Relaxed crystal structures

MgVO3 (Pnma), relaxed in r2SCAN+U:
{"group": "Pnma", "cell": {"a": 5.155, "b": 7.388, "c": 5.002}, "sites": [["Mg", "4c", 0.0567, 0.25, 0.4918], ["V", "4a", 0, 0, 0], ["O", "4c", 0.4417, 0.25, 0.6224], ["O", "8d", 0.1979, 0.5642, 0.6754]]}

SmVO3 (Pnma), relaxed in r2SCAN+U:
{"group": "Pnma", "cell": {"a": 5.644, "b": 7.635, "c": 5.398}, "sites": [["Sm", "4c", 0.0628, 0.25, 0.4809], ["V", "4a", 0, 0, 0], ["O", "4c", 0.4714, 0.25, 0.5988], ["O", "8d", 0.2077, 0.5513, 0.693]]}

Sm2V2O7 (Fd-3m), relaxed in r2SCAN+U:
{"group": "Fd-3m", "origin": 2, "cell": {"a": 10.145}, "sites": [["Sm", "16d", 0.5, 0.5, 0.5], ["V", "16c", 0, 0, 0], ["O", "48f", 0.3269, 0.125, 0.125], ["O", "8b", 0.375, 0.375, 0.375]]}
